Relaxed structures from a DFT study of S substituting for W at the coincidence interface of tetragonal WSi2(110) with N-terminated TiN(111)

They can include metastable forms and reference structures, such as a clean host or a free molecule. Learned potentials proposed many of the starting structures, and made any amorphous part.

A slab (N36SSi52Ti27W25), relaxed in r2SCAN with the first 30 atoms held:
141
Lattice="9.0291 0 0 4.4596 7.8509 0 0 0 35.81" pbc="T T F"
Ti 9.008 3.496 12.332
Ti 1.488 0.871 12.423
Ti 7.527 0.857 12.367
Ti 6.018 3.502 12.382
Ti 4.458 6.132 12.35
Ti 7.488 6.1 12.364
Ti 10.525 6.139 12.375
Ti 4.536 0.872 12.461
Ti 3.003 3.52 12.505
N 0.054 0.028 13.44
N 6.02 0.035 13.446
N 10.409 2.684 13.41
N 3.004 5.223 13.431
N 7.472 7.735 13.411
N 4.603 2.68 13.467
N 8.992 5.24 13.517
N 7.53 2.649 13.585
N 6.009 5.255 13.58
Si 9.947 2.996 15.145
W 7.517 4.397 15.073
Si 7.518 1.8 15.235
Si 5.136 3.008 15.206
Si 5.261 5.669 15.233
Si 9.708 5.662 15.187
Si 7.502 7.181 15.15
W 0.703 0.423 15.442
W 5.338 0.416 15.47
W 2.986 4.462 15.484
Si 2.984 1.752 15.637
Si 12.005 7.001 15.594
N 0.005 0.006 6.504
N 3.016 0.007 6.503
N 6.025 0.007 6.507
N 1.493 2.624 6.504
N 4.502 2.624 6.509
N 7.51 2.622 6.502
N 2.979 5.24 6.507
N 5.986 5.24 6.502
N 8.998 5.241 6.5
Ti 6.005 1.747 7.249
Ti 9.018 1.748 7.241
Ti 4.482 4.364 7.25
Ti 7.493 4.364 7.228
Ti 10.503 4.364 7.243
Ti 5.97 6.983 7.241
Ti 8.98 6.983 7.241
Ti 11.989 6.981 7.25
Ti 2.997 1.747 7.251
N 1.523 0.889 8.785
N 4.514 0.888 8.792
N 7.529 0.887 8.778
N 3 3.493 8.793
N 6.004 3.5 8.792
N 9.022 3.5 8.786
N 4.487 6.113 8.779
N 7.495 6.121 8.787
N 10.501 6.115 8.782
Ti 0.013 0.014 9.907
Ti 3.029 0.015 9.899
Ti 6.038 0.016 9.918
Ti 1.51 2.629 9.9
Ti 4.509 2.627 9.926
Ti 7.52 2.622 9.881
Ti 2.988 5.245 9.919
Ti 5.99 5.25 9.879
Ti 9.018 5.254 9.875
N 6.025 1.76 11.137
N 9.027 1.759 11.118
N 4.503 4.373 11.138
N 7.501 4.371 11.124
N 10.514 4.376 11.126
N 5.984 6.986 11.118
N 8.995 6.986 11.127
N 3.016 1.759 11.155
N 12.002 6.991 11.154
Si 8.595 5.016 17.497
Si 6.389 1.12 17.64
W 8.633 2.419 17.614
Si 6.397 3.737 17.564
Si 10.872 3.745 17.636
Si 4.117 5.023 17.646
W 6.356 6.331 17.614
Si 8.616 7.623 17.632
Si 1.863 1.097 17.709
W 4.142 2.424 17.689
W 10.857 6.334 17.698
Si 13.13 7.655 17.68
W 0.753 0.45 19.917
W 5.266 0.455 19.916
Si 3.017 1.767 19.922
Si 7.53 1.771 19.89
Si 5.254 3.07 19.92
Si 9.75 3.067 19.898
W 2.986 4.37 19.915
W 7.5 4.376 19.888
Si 5.248 5.689 19.89
Si 9.745 5.683 19.911
Si 7.474 6.98 19.89
Si 11.977 6.982 19.913
Si 1.875 1.101 22.192
Si 6.392 1.102 22.175
W 4.132 2.42 22.177
W 8.64 2.411 22.168
Si 6.388 3.725 22.168
Si 10.894 3.723 22.178
Si 4.101 5.025 22.185
Si 8.615 5.022 22.183
W 6.358 6.337 22.156
W 10.875 6.333 22.174
Si 13.122 7.649 22.182
Si 8.616 7.652 22.171
W 5.268 0.446 24.407
W 0.758 0.457 24.421
W 2.978 4.37 24.446
W 7.509 4.371 24.42
Si 5.254 5.694 24.432
Si 7.497 6.999 24.422
Si 3.011 1.765 24.459
Si 7.516 1.755 24.477
Si 5.258 3.063 24.497
Si 9.756 3.059 24.473
Si 9.757 5.683 24.458
Si 11.995 6.995 24.498
Si 4.154 5.051 26.635
W 6.369 6.342 26.601
Si 1.886 1.097 26.689
W 4.137 2.417 26.686
W 8.64 2.407 26.724
Si 8.624 5.034 26.689
W 10.882 6.339 26.688
Si 8.613 7.648 26.719
Si 6.328 1.063 26.758
Si 10.883 3.714 26.839
Si 6.472 3.77 26.872
Si 13.211 7.701 26.877
W 3.198 4.501 28.784
Si 5.268 5.72 28.752
Si 5.253 3.017 28.865
Si 11.954 7.019 28.871
Si 7.392 1.687 28.952
S 9.191 2.733 29.233

A slab (N36SSi52Ti27W25), relaxed in r2SCAN with the first 30 atoms held:
141
Lattice="9.0291 0 0 4.4596 7.8509 0 0 0 35.81" pbc="T T F"
Ti 9.008 3.496 12.332
Ti 1.488 0.871 12.423
Ti 7.527 0.857 12.367
Ti 6.018 3.502 12.382
Ti 4.458 6.132 12.35
Ti 7.488 6.1 12.364
Ti 10.525 6.139 12.375
Ti 4.536 0.872 12.461
Ti 3.003 3.52 12.505
N 0.054 0.028 13.44
N 6.02 0.035 13.446
N 10.409 2.684 13.41
N 3.004 5.223 13.431
N 7.472 7.735 13.411
N 4.603 2.68 13.467
N 8.992 5.24 13.517
N 7.53 2.649 13.585
N 6.009 5.255 13.58
Si 9.947 2.996 15.145
W 7.517 4.397 15.073
Si 7.518 1.8 15.235
Si 5.136 3.008 15.206
Si 5.261 5.669 15.233
Si 9.708 5.662 15.187
Si 7.502 7.181 15.15
W 0.703 0.423 15.442
W 5.338 0.416 15.47
W 2.986 4.462 15.484
Si 2.984 1.752 15.637
Si 12.005 7.001 15.594
N 0.004 0.006 6.504
N 3.015 0.007 6.503
N 6.024 0.007 6.507
N 1.492 2.623 6.503
N 4.501 2.624 6.509
N 7.509 2.622 6.502
N 2.978 5.239 6.507
N 5.985 5.24 6.502
N 8.997 5.24 6.5
Ti 6.004 1.746 7.249
Ti 9.017 1.747 7.241
Ti 4.481 4.364 7.25
Ti 7.491 4.364 7.228
Ti 10.502 4.364 7.243
Ti 5.968 6.983 7.241
Ti 8.979 6.983 7.242
Ti 11.988 6.981 7.25
Ti 2.996 1.747 7.251
N 1.523 0.889 8.785
N 4.514 0.888 8.792
N 7.529 0.887 8.779
N 2.999 3.492 8.793
N 6.004 3.5 8.792
N 9.022 3.5 8.787
N 4.487 6.113 8.779
N 7.495 6.121 8.787
N 10.5 6.115 8.782
Ti 0.012 0.014 9.908
Ti 3.028 0.015 9.899
Ti 6.038 0.016 9.918
Ti 1.509 2.629 9.9
Ti 4.508 2.627 9.926
Ti 7.519 2.621 9.881
Ti 2.988 5.245 9.92
Ti 5.99 5.25 9.88
Ti 9.018 5.254 9.875
N 6.025 1.76 11.137
N 9.026 1.759 11.118
N 4.503 4.373 11.138
N 7.501 4.371 11.124
N 10.514 4.376 11.126
N 5.984 6.986 11.118
N 8.995 6.986 11.127
N 3.016 1.759 11.155
N 12.002 6.991 11.154
Si 8.594 5.018 17.496
Si 6.388 1.121 17.639
W 8.631 2.421 17.615
Si 6.396 3.739 17.564
Si 10.871 3.748 17.636
Si 4.117 5.025 17.645
W 6.355 6.333 17.616
Si 8.615 7.626 17.631
Si 1.861 1.099 17.709
W 4.141 2.425 17.69
W 10.856 6.337 17.699
Si 13.129 7.658 17.68
W 0.751 0.454 19.919
W 5.265 0.459 19.919
Si 3.015 1.772 19.92
Si 7.53 1.776 19.889
Si 5.253 3.074 19.92
Si 9.747 3.07 19.897
W 2.984 4.374 19.916
W 7.498 4.379 19.891
Si 5.248 5.693 19.89
Si 9.743 5.686 19.909
Si 7.471 6.983 19.889
Si 11.976 6.986 19.912
Si 1.87 1.106 22.191
Si 6.39 1.107 22.179
W 4.131 2.423 22.178
W 8.638 2.417 22.174
Si 6.386 3.731 22.171
Si 10.892 3.728 22.174
Si 4.099 5.031 22.177
Si 8.611 5.027 22.183
W 6.355 6.343 22.163
W 10.872 6.342 22.175
Si 8.608 7.654 22.159
Si 13.121 7.655 22.184
W 0.761 0.466 24.436
W 5.267 0.454 24.414
Si 3.01 1.767 24.443
W 2.976 4.377 24.428
W 7.511 4.381 24.435
Si 5.249 5.699 24.438
Si 9.751 5.694 24.441
Si 7.489 7.003 24.433
Si 7.535 1.775 24.489
Si 5.257 3.077 24.492
Si 9.754 3.066 24.461
Si 11.999 7 24.493
Si 6.303 1.058 26.632
Si 4.114 5.038 26.642
W 6.355 6.343 26.629
Si 1.893 1.095 26.703
W 4.131 2.448 26.662
Si 10.866 3.714 26.742
Si 8.617 5.056 26.701
W 10.898 6.333 26.662
Si 8.588 7.643 26.741
W 8.649 2.423 26.784
Si 6.458 3.793 26.929
Si 13.218 7.693 26.928
Si 5.223 5.684 28.742
Si 7.103 1.523 28.766
W 2.955 4.364 28.802
Si 5.134 3.062 28.922
Si 11.928 6.901 28.922
S 10.007 3.212 29.085

A slab (N36Si52Ti27W26), relaxed in r2SCAN with the first 30 atoms held:
141
Lattice="9.0291 0 0 4.4596 7.8509 0 0 0 35.81" pbc="T T F"
Ti 9.008 3.496 12.332
Ti 1.488 0.871 12.423
Ti 7.527 0.857 12.367
Ti 6.018 3.502 12.382
Ti 4.458 6.132 12.35
Ti 7.488 6.1 12.364
Ti 10.525 6.139 12.375
Ti 4.536 0.872 12.461
Ti 3.003 3.52 12.505
N 0.054 0.028 13.44
N 6.02 0.035 13.446
N 10.409 2.684 13.41
N 3.004 5.223 13.431
N 7.472 7.735 13.411
N 4.603 2.68 13.467
N 8.992 5.24 13.517
N 7.53 2.649 13.585
N 6.009 5.255 13.58
Si 9.947 2.996 15.145
W 7.517 4.397 15.073
Si 7.518 1.8 15.235
Si 5.136 3.008 15.206
Si 5.261 5.669 15.233
Si 9.708 5.662 15.187
Si 7.502 7.181 15.15
W 0.703 0.423 15.442
W 5.338 0.416 15.47
W 2.986 4.462 15.484
Si 2.984 1.752 15.637
Si 12.005 7.001 15.594
N 0.003 0.006 6.504
N 3.014 0.006 6.503
N 6.023 0.007 6.506
N 1.492 2.623 6.503
N 4.501 2.623 6.509
N 7.508 2.622 6.502
N 2.977 5.239 6.507
N 5.985 5.239 6.502
N 8.997 5.24 6.499
Ti 6.003 1.746 7.249
Ti 9.016 1.747 7.241
Ti 4.48 4.364 7.25
Ti 7.491 4.364 7.228
Ti 10.502 4.363 7.242
Ti 5.968 6.982 7.241
Ti 8.978 6.982 7.241
Ti 11.988 6.98 7.25
Ti 2.995 1.747 7.25
N 1.523 0.889 8.785
N 4.513 0.888 8.792
N 7.529 0.887 8.778
N 2.999 3.492 8.793
N 6.003 3.499 8.792
N 9.021 3.5 8.787
N 4.487 6.113 8.779
N 7.495 6.121 8.787
N 10.5 6.115 8.782
Ti 0.012 0.014 9.908
Ti 3.028 0.015 9.899
Ti 6.038 0.016 9.918
Ti 1.509 2.629 9.9
Ti 4.508 2.627 9.926
Ti 7.519 2.621 9.881
Ti 2.988 5.245 9.919
Ti 5.99 5.25 9.88
Ti 9.018 5.254 9.875
N 6.024 1.76 11.137
N 9.026 1.759 11.118
N 4.503 4.373 11.137
N 7.501 4.371 11.124
N 10.514 4.375 11.126
N 5.984 6.985 11.118
N 8.995 6.986 11.127
N 3.016 1.759 11.155
N 12.002 6.991 11.154
Si 8.592 5.019 17.494
Si 6.385 1.121 17.64
W 8.629 2.422 17.618
Si 6.395 3.739 17.56
Si 10.87 3.748 17.635
Si 4.114 5.026 17.644
W 6.354 6.333 17.621
Si 8.615 7.628 17.632
Si 1.859 1.1 17.708
W 4.139 2.426 17.692
W 10.856 6.338 17.7
Si 13.129 7.659 17.679
W 0.75 0.456 19.925
W 5.262 0.459 19.925
Si 3.015 1.772 19.92
Si 7.526 1.776 19.884
Si 5.248 3.073 19.923
Si 9.744 3.071 19.893
W 2.982 4.375 19.92
W 7.495 4.38 19.899
Si 5.248 5.695 19.884
Si 9.742 5.689 19.905
Si 7.47 6.985 19.892
Si 11.973 6.988 19.911
Si 1.871 1.108 22.197
Si 6.383 1.107 22.177
W 4.125 2.427 22.195
W 8.636 2.413 22.179
Si 6.383 3.73 22.169
Si 10.89 3.728 22.162
Si 4.097 5.034 22.165
Si 8.606 5.029 22.165
W 6.353 6.35 22.172
W 10.871 6.341 22.187
Si 8.611 7.663 22.18
Si 13.123 7.659 22.183
W 5.265 0.46 24.447
Si 9.746 3.065 24.43
W 2.971 4.379 24.445
W 7.488 4.38 24.425
Si 5.251 5.701 24.419
Si 9.727 5.696 24.432
Si 7.486 6.996 24.438
W 0.763 0.47 24.466
Si 3.011 1.778 24.499
Si 7.51 1.761 24.487
Si 5.247 3.061 24.471
Si 11.985 7.017 24.465
Si 10.732 3.852 26.648
Si 4.099 5.101 26.567
W 6.343 6.269 26.622
Si 1.955 0.923 26.721
W 8.647 2.45 26.651
Si 8.556 5.036 26.726
W 10.86 6.375 26.681
Si 8.64 7.643 26.726
W 4.091 2.428 26.788
Si 6.438 3.664 26.767
Si 13.164 7.642 26.842
Si 6.332 1.133 26.888
W 1.968 2.432 28.617
W 2.851 4.841 28.667
Si 5.334 5.092 28.7
Si 8.758 1.244 28.846
Si 11.755 7.31 28.969
Si 4.375 2.869 29.346

A slab (N36SSi52Ti27W25), relaxed in r2SCAN with the first 30 atoms held:
141
Lattice="9.0291 0 0 4.4596 7.8509 0 0 0 35.81" pbc="T T F"
Ti 9.008 3.496 12.332
Ti 1.488 0.871 12.423
Ti 7.527 0.857 12.367
Ti 6.018 3.502 12.382
Ti 4.458 6.132 12.35
Ti 7.488 6.1 12.364
Ti 10.525 6.139 12.375
Ti 4.536 0.872 12.461
Ti 3.003 3.52 12.505
N 0.054 0.028 13.44
N 6.02 0.035 13.446
N 10.409 2.684 13.41
N 3.004 5.223 13.431
N 7.472 7.735 13.411
N 4.603 2.68 13.467
N 8.992 5.24 13.517
N 7.53 2.649 13.585
N 6.009 5.255 13.58
Si 9.947 2.996 15.145
W 7.517 4.397 15.073
Si 7.518 1.8 15.235
Si 5.136 3.008 15.206
Si 5.261 5.669 15.233
Si 9.708 5.662 15.187
Si 7.502 7.181 15.15
W 0.703 0.423 15.442
W 5.338 0.416 15.47
W 2.986 4.462 15.484
Si 2.984 1.752 15.637
Si 12.005 7.001 15.594
N 0.003 0.006 6.504
N 3.013 0.007 6.503
N 6.022 0.007 6.506
N 1.491 2.623 6.503
N 4.5 2.623 6.509
N 7.508 2.622 6.502
N 2.977 5.239 6.507
N 5.984 5.239 6.502
N 8.996 5.24 6.5
Ti 6.002 1.746 7.249
Ti 9.015 1.747 7.241
Ti 4.479 4.364 7.25
Ti 7.49 4.364 7.228
Ti 10.501 4.363 7.243
Ti 5.967 6.982 7.241
Ti 8.978 6.982 7.241
Ti 11.987 6.98 7.25
Ti 2.995 1.747 7.251
N 1.522 0.889 8.785
N 4.513 0.888 8.792
N 7.528 0.887 8.778
N 2.999 3.492 8.793
N 6.003 3.499 8.792
N 9.021 3.5 8.787
N 4.486 6.113 8.779
N 7.494 6.121 8.787
N 10.499 6.115 8.782
Ti 0.011 0.014 9.908
Ti 3.027 0.015 9.899
Ti 6.037 0.016 9.918
Ti 1.509 2.629 9.9
Ti 4.508 2.627 9.926
Ti 7.519 2.621 9.881
Ti 2.987 5.245 9.92
Ti 5.989 5.25 9.88
Ti 9.017 5.254 9.875
N 6.024 1.76 11.137
N 9.026 1.759 11.118
N 4.502 4.373 11.138
N 7.5 4.371 11.124
N 10.514 4.376 11.126
N 5.984 6.985 11.118
N 8.995 6.986 11.127
N 3.016 1.759 11.156
N 12.002 6.991 11.154
Si 8.593 5.019 17.495
Si 6.386 1.123 17.639
W 8.63 2.423 17.615
Si 6.395 3.74 17.563
Si 10.87 3.749 17.636
Si 4.115 5.027 17.645
W 6.354 6.334 17.617
Si 8.613 7.627 17.631
Si 1.86 1.1 17.709
W 4.14 2.427 17.69
W 10.855 6.338 17.699
Si 13.129 7.659 17.68
W 0.749 0.457 19.92
W 5.262 0.461 19.917
Si 3.013 1.774 19.92
Si 7.528 1.777 19.886
Si 5.25 3.076 19.919
Si 9.746 3.072 19.897
W 2.982 4.376 19.919
W 7.497 4.381 19.89
Si 5.245 5.695 19.89
Si 9.742 5.689 19.909
Si 7.469 6.984 19.89
Si 11.974 6.987 19.911
Si 1.867 1.105 22.192
Si 6.386 1.109 22.169
W 4.128 2.423 22.182
W 8.637 2.421 22.178
Si 6.384 3.734 22.162
Si 10.894 3.735 22.177
Si 4.094 5.034 22.189
Si 8.612 5.03 22.176
W 6.352 6.342 22.16
W 10.868 6.346 22.174
Si 8.607 7.659 22.163
Si 13.118 7.655 22.185
W 0.762 0.449 24.429
W 5.256 0.457 24.415
W 2.977 4.385 24.446
W 7.504 4.393 24.428
Si 7.486 6.99 24.422
Si 2.993 1.786 24.456
Si 7.518 1.753 24.464
Si 5.25 3.091 24.473
Si 9.767 3.06 24.456
Si 5.252 5.698 24.45
Si 9.756 5.703 24.455
Si 11.987 7.003 24.495
Si 4.01 0.05 26.627
Si 8.751 4.796 26.618
Si 6.31 1.066 26.686
W 8.593 2.353 26.652
W 4.139 2.482 26.671
Si 4.101 5.114 26.659
W 10.879 6.303 26.682
W 6.37 6.378 26.66
Si 1.802 1.131 26.752
Si 6.425 3.762 26.814
Si 10.914 3.665 26.918
Si 13.161 7.646 26.889
S 8.607 6.357 28.185
Si 7.363 1.653 28.761
W 3.269 4.505 28.848
Si 5.183 5.875 28.8
Si 5.217 2.958 28.918
Si 11.94 6.986 28.97

A slab (N36SSi52Ti27W25), relaxed in r2SCAN with the first 30 atoms held:
141
Lattice="9.0291 0 0 4.4596 7.8509 0 0 0 35.81" pbc="T T F"
Ti 9.008 3.496 12.332
Ti 1.488 0.871 12.423
Ti 7.527 0.857 12.367
Ti 6.018 3.502 12.382
Ti 4.458 6.132 12.35
Ti 7.488 6.1 12.364
Ti 10.525 6.139 12.375
Ti 4.536 0.872 12.461
Ti 3.003 3.52 12.505
N 0.054 0.028 13.44
N 6.02 0.035 13.446
N 10.409 2.684 13.41
N 3.004 5.223 13.431
N 7.472 7.735 13.411
N 4.603 2.68 13.467
N 8.992 5.24 13.517
N 7.53 2.649 13.585
N 6.009 5.255 13.58
Si 9.947 2.996 15.145
W 7.517 4.397 15.073
Si 7.518 1.8 15.235
Si 5.136 3.008 15.206
Si 5.261 5.669 15.233
Si 9.708 5.662 15.187
Si 7.502 7.181 15.15
W 0.703 0.423 15.442
W 5.338 0.416 15.47
W 2.986 4.462 15.484
Si 2.984 1.752 15.637
Si 12.005 7.001 15.594
N 0.004 0.006 6.504
N 3.014 0.007 6.503
N 6.023 0.007 6.507
N 1.492 2.623 6.503
N 4.501 2.623 6.509
N 7.509 2.622 6.502
N 2.978 5.239 6.507
N 5.985 5.239 6.502
N 8.997 5.24 6.5
Ti 6.003 1.746 7.249
Ti 9.016 1.747 7.241
Ti 4.48 4.364 7.25
Ti 7.491 4.364 7.228
Ti 10.502 4.363 7.243
Ti 5.968 6.982 7.241
Ti 8.979 6.982 7.241
Ti 11.988 6.98 7.25
Ti 2.996 1.747 7.251
N 1.523 0.889 8.785
N 4.514 0.888 8.792
N 7.529 0.887 8.778
N 2.999 3.493 8.793
N 6.004 3.5 8.792
N 9.022 3.5 8.787
N 4.487 6.113 8.779
N 7.495 6.121 8.787
N 10.5 6.115 8.782
Ti 0.012 0.014 9.907
Ti 3.028 0.015 9.899
Ti 6.038 0.016 9.918
Ti 1.509 2.629 9.9
Ti 4.509 2.627 9.926
Ti 7.519 2.622 9.881
Ti 2.988 5.245 9.919
Ti 5.99 5.25 9.88
Ti 9.018 5.254 9.875
N 6.025 1.76 11.137
N 9.027 1.759 11.118
N 4.503 4.373 11.138
N 7.501 4.371 11.124
N 10.514 4.376 11.126
N 5.984 6.986 11.118
N 8.995 6.986 11.127
N 3.016 1.759 11.155
N 12.002 6.991 11.154
Si 8.593 5.02 17.494
Si 6.386 1.123 17.64
W 8.629 2.423 17.619
Si 6.395 3.741 17.561
Si 10.87 3.749 17.636
Si 4.115 5.027 17.645
W 6.354 6.335 17.62
Si 8.615 7.628 17.633
Si 1.859 1.101 17.708
W 4.14 2.428 17.69
W 10.855 6.338 17.7
Si 13.128 7.66 17.679
W 0.749 0.456 19.923
W 5.262 0.462 19.923
Si 3.015 1.775 19.917
Si 7.526 1.779 19.891
Si 5.252 3.076 19.917
Si 9.744 3.074 19.896
W 2.982 4.377 19.923
W 7.496 4.384 19.893
Si 5.246 5.697 19.887
Si 9.741 5.69 19.909
Si 7.47 6.987 19.893
Si 11.972 6.989 19.909
Si 1.869 1.113 22.175
Si 6.384 1.111 22.185
W 4.131 2.423 22.184
W 8.634 2.427 22.179
Si 6.384 3.738 22.16
Si 10.891 3.732 22.176
Si 4.095 5.036 22.176
Si 8.609 5.032 22.179
W 6.356 6.344 22.173
W 10.862 6.349 22.18
Si 8.611 7.663 22.175
Si 13.114 7.658 22.184
W 0.741 0.465 24.413
Si 2.997 1.768 24.44
W 2.966 4.392 24.44
Si 5.217 5.691 24.436
Si 9.77 5.703 24.445
Si 7.467 7.012 24.438
W 5.277 0.456 24.468
Si 7.515 1.783 24.473
Si 5.251 3.077 24.455
Si 9.77 3.074 24.48
W 7.501 4.379 24.456
Si 11.988 7.005 24.487
W 4.146 2.434 26.604
Si 8.568 5.187 26.572
W 6.309 6.396 26.614
Si 1.842 1.104 26.706
W 8.684 2.444 26.683
Si 4.069 5.053 26.694
W 10.857 6.347 26.744
Si 13.178 7.713 26.745
Si 8.533 7.759 26.73
Si 6.507 1.059 26.762
Si 11.022 3.593 26.843
Si 6.263 3.811 26.802
W 9.549 4.411 28.585
Si 5.321 1.843 28.711
Si 7.45 5.676 28.697
Si 7.425 3.069 28.809
Si 9.486 7.232 28.947
S 11.262 6.032 29.244
